Relaxed structures from a DFT study of interstitial F in amorphous In-Ga-Zn oxide (In:Ga:Zn = 1:3:6)

They can include metastable forms and reference structures, such as a clean host or a free molecule. Learned potentials proposed many of the starting structures, and made any amorphous part.

A periodic cell (FGa21In7O84Zn42, charge -1), relaxed in r2SCAN:
155
Lattice="12.4301 0 0 0 12.4301 0 0 0 12.4301" pbc="T T T"
Ga 8.228 9.504 0.164
O 0.552 4.36 0.251
Zn 5.661 11.445 0.29
Zn 3.321 1.483 0.406
Ga 3.688 8.831 0.415
Zn 6.243 6.858 0.455
Zn 5.128 4.139 0.851
O 3.496 5.228 0.895
O 7.58 11.083 0.924
Zn 11.385 3.461 1.135
O 5.107 9.791 1.097
Ga 8.836 12.398 1.22
O 4.485 0.22 1.321
Ga 1.953 4.346 1.414
Zn 11.314 8.597 1.367
O 9.387 8.893 1.413
O 11.512 6.545 1.499
O 2.479 2.635 1.73
Zn 9.586 5.903 1.681
O 0.639 9.885 1.702
O 2.723 8.122 1.777
O 10.648 12.148 1.851
O 9.665 3.911 2.058
Zn 5.974 1.079 2.21
O 7.888 1.179 2.172
O 5.91 3.087 2.239
O 5.706 6.301 2.168
Zn 7.931 3.138 2.497
Zn 0.097 11.558 2.578
O 1.69 0.201 2.725
O 12.286 2.908 2.8
In 3.591 6.501 2.81
O 1.674 5.388 2.918
Zn 5.302 9.62 2.995
Zn 3.554 12.175 3.045
Ga 1.378 1.947 3.12
Zn 0.193 6.794 3.096
Ga 1.876 9.284 3.106
O 8.47 6.535 3.244
O 11.226 8.298 3.462
In 9.136 8.639 3.498
Ga 6.474 7.155 3.577
O 3.393 10.307 3.574
Zn 10.641 3.296 3.695
Zn 10.25 0.012 3.766
O 7.087 8.943 3.784
O 4.975 0.917 3.982
O 4.654 7.906 3.995
In 5.128 3.118 4.216
O 1.594 7.737 4.163
O 0.67 10.398 4.249
O 7.348 3.657 4.413
O 4.125 4.945 4.431
O 9.726 1.753 4.453
O 2.397 2.603 4.532
O 12.132 0.498 4.565
Zn 2.162 4.49 4.613
O 9.777 10.734 4.584
F 5.531 10.938 4.902
O 10.478 4.685 5.051
In 8.436 5.375 5.074
In 11.416 9.43 5.21
O 6.683 6.577 5.335
Zn 4.02 9.371 5.258
Zn 8.057 2.15 5.393
Ga 0.924 11.839 5.382
Ga 5.614 0.293 5.69
O 9.39 8.233 5.718
O 7.433 0.386 5.784
Zn 11.018 1.394 5.857
O 0.936 5.139 5.91
Zn 7.247 8.498 5.949
Zn 4.956 5.925 5.967
Zn 1.428 7.02 5.97
Zn 8.617 11.333 6.06
O 2.342 0.193 6.176
O 5.079 2.186 6.215
Zn 2.799 2.049 6.316
Ga 11.778 4.409 6.312
O 12.195 7.998 6.611
O 5.359 8.771 6.639
O 12.331 10.908 6.745
O 2.704 9.627 6.773
O 11.943 2.664 6.912
O 3.243 6.433 6.87
O 10.01 0.229 7.148
O 8.636 5.823 7.119
O 8.303 2.799 7.225
O 7.771 10.018 7.225
In 10.314 7.13 7.259
O 5.074 11.948 7.366
Zn 3.124 11.46 7.487
O 5.657 4.94 7.584
Zn 3.866 8.139 7.64
Zn 0.938 9.376 7.55
O 3.176 3.4 7.677
Ga 5.112 3.218 7.769
Zn 5.891 10.186 7.843
O 11.107 5.176 7.896
Ga 8.782 1.305 8.127
Ga 11.314 11.687 8.106
Zn 9.181 4.206 8.218
Ga 2.858 5.17 8.231
Zn 7.059 6.032 8.38
Ga 11.811 2.221 8.709
O 1.329 6.175 8.733
O 10.464 10.362 8.921
O 7.669 0.231 9.017
O 12.366 0.5 8.983
In 8.549 9.325 9.027
Zn 5.64 0.158 9.135
O 6.894 7.82 9.1
O 10.013 2.33 9.242
O 9.96 7.776 9.242
O 5.314 2.205 9.334
Ga 12.31 5.218 9.338
O 2.963 11.803 9.35
O 3.432 8.237 9.444
O 0.712 9.056 9.394
O 0.395 3.467 9.563
O 8.294 5.124 9.712
O 5.503 10.119 9.827
O 3.526 4.846 9.925
Ga 1.747 7.648 9.911
Zn 11.321 9.085 10.111
Zn 3.49 10.129 10.055
Zn 1.482 0.115 10.284
Zn 3.532 2.976 10.324
Ga 5.891 8.425 10.532
Zn 9.625 6.422 10.622
O 11.474 5.939 10.725
Zn 8.041 11.955 10.766
O 8.626 10.148 10.907
Ga 6.145 2.03 11.095
O 6.133 0.178 11.178
O 2.225 1.761 11.156
Zn 9.601 2.192 11.177
O 7.766 2.829 11.44
Zn 0.676 2.88 11.419
Ga 7.695 4.695 11.416
Zn 3.538 5.987 11.479
O 1.787 6.938 11.562
O 4.631 7.642 11.739
O 0.422 11.773 11.742
O 2.633 9.923 11.814
O 9.39 0.368 11.913
O 6.037 5.181 11.9
O 7.148 8.204 11.93
O 11.89 8.907 11.923
O 4.695 2.67 11.978
O 11.351 2.216 12.056
O 8.902 5.765 12.302
Zn 0.106 6.338 12.289
Ga 0.856 10.066 12.269
Zn 11.349 0.259 12.375

A periodic cell (FGa21In7O84Zn42, charge -1), relaxed in HSE06:
155
Lattice="12.4301 0 0 0 12.4301 0 0 0 12.4301" pbc="T T T"
Ga 8.221 9.506 0.169
O 0.561 4.356 0.259
Zn 5.657 11.452 0.291
Zn 3.322 1.488 0.41
Zn 6.23 6.846 0.442
Ga 3.689 8.825 0.408
Zn 5.134 4.127 0.846
O 3.507 5.223 0.889
O 7.579 11.091 0.909
Zn 11.399 3.443 1.144
O 5.1 9.791 1.086
Ga 8.835 12.397 1.218
O 4.493 0.226 1.328
Ga 1.966 4.35 1.41
Zn 11.297 8.603 1.362
O 9.372 8.908 1.426
O 11.516 6.558 1.495
O 2.476 2.641 1.73
Zn 9.59 5.897 1.674
O 0.65 9.885 1.713
O 2.744 8.121 1.782
O 10.637 12.141 1.857
O 9.671 3.91 2.054
Zn 5.97 1.091 2.233
O 7.889 1.172 2.168
O 5.704 6.321 2.171
O 5.919 3.097 2.253
Zn 7.942 3.125 2.5
Zn 0.112 11.555 2.598
O 1.692 0.212 2.732
O 12.284 2.902 2.808
In 3.606 6.498 2.799
O 1.7 5.399 2.907
Zn 5.284 9.593 2.98
Zn 3.555 12.179 3.047
Ga 1.38 1.954 3.119
Zn 0.197 6.8 3.086
Ga 1.883 9.281 3.106
O 8.469 6.532 3.246
O 11.209 8.307 3.461
In 9.131 8.626 3.502
Ga 6.474 7.154 3.583
O 3.396 10.304 3.572
Zn 10.635 3.298 3.693
Zn 10.244 0.002 3.77
O 7.087 8.934 3.784
O 4.973 0.939 3.998
O 4.649 7.898 3.999
In 5.176 3.134 4.233
O 1.579 7.744 4.156
O 0.675 10.392 4.262
O 7.367 3.657 4.423
O 4.14 4.93 4.427
O 9.735 1.75 4.455
O 2.353 2.606 4.546
O 12.121 0.469 4.57
Zn 2.169 4.492 4.601
O 9.778 10.727 4.602
F 5.521 10.952 4.909
O 10.465 4.681 5.054
In 8.438 5.384 5.07
In 11.415 9.431 5.196
O 6.683 6.568 5.33
Zn 4.022 9.374 5.261
Zn 8.078 2.148 5.407
Ga 0.916 11.83 5.396
Ga 5.619 0.302 5.695
O 9.381 8.222 5.712
O 7.432 0.387 5.78
Zn 11.026 1.387 5.857
O 0.915 5.147 5.872
Zn 7.24 8.499 5.946
Zn 4.95 5.923 5.965
Zn 1.411 7.017 5.958
Zn 8.613 11.333 6.073
O 2.326 0.193 6.184
O 5.091 2.201 6.218
Zn 2.796 2.05 6.308
Ga 11.772 4.414 6.303
O 12.177 8.006 6.595
O 5.355 8.767 6.647
O 2.7 9.627 6.774
O 12.32 10.905 6.751
O 11.927 2.675 6.91
O 3.236 6.428 6.869
O 8.639 5.829 7.108
O 10.016 0.234 7.157
O 8.321 2.795 7.232
In 10.307 7.137 7.248
O 7.776 10.011 7.24
O 5.079 11.955 7.37
Zn 0.927 9.376 7.543
Zn 3.125 11.467 7.487
O 5.651 4.945 7.59
Zn 3.848 8.138 7.635
O 3.176 3.405 7.674
Ga 5.102 3.228 7.769
Zn 5.892 10.181 7.847
O 11.11 5.191 7.882
Ga 8.803 1.312 8.139
Ga 11.311 11.687 8.112
Zn 9.184 4.216 8.206
Ga 2.867 5.171 8.235
Zn 7.063 6.035 8.382
Ga 11.811 2.222 8.701
O 1.333 6.161 8.732
O 10.454 10.384 8.945
O 7.688 0.247 9.026
O 12.36 0.505 8.977
In 8.557 9.323 9.029
Zn 5.674 0.186 9.115
O 6.911 7.822 9.116
O 10.024 2.329 9.247
O 9.962 7.783 9.221
O 5.321 2.217 9.331
Ga 12.309 5.217 9.322
O 2.925 11.77 9.346
O 3.414 8.226 9.438
O 0.698 9.03 9.38
O 0.378 3.469 9.56
O 8.298 5.122 9.707
O 5.492 10.105 9.826
O 3.527 4.842 9.925
Ga 1.737 7.638 9.906
Zn 11.324 9.092 10.11
Zn 3.482 10.114 10.059
Zn 1.475 0.118 10.289
Zn 3.543 2.972 10.328
Ga 5.906 8.431 10.539
Zn 9.632 6.414 10.602
O 11.48 5.944 10.705
Zn 8.04 11.947 10.772
O 8.602 10.134 10.904
Ga 6.154 2.031 11.09
O 6.136 0.184 11.168
O 2.224 1.769 11.157
Zn 9.608 2.181 11.176
O 7.771 2.831 11.429
Zn 0.669 2.885 11.414
Ga 7.71 4.692 11.411
Zn 3.529 5.993 11.474
O 1.779 6.933 11.554
O 4.632 7.643 11.727
O 2.624 9.909 11.819
O 0.426 11.777 11.759
O 9.39 0.363 11.916
O 6.058 5.167 11.907
O 7.138 8.21 11.948
O 11.883 8.933 11.93
O 4.706 2.659 11.976
O 11.354 2.21 12.064
O 8.912 5.761 12.29
Zn 0.1 6.321 12.28
Ga 0.855 10.072 12.283
Zn 11.347 0.256 12.389
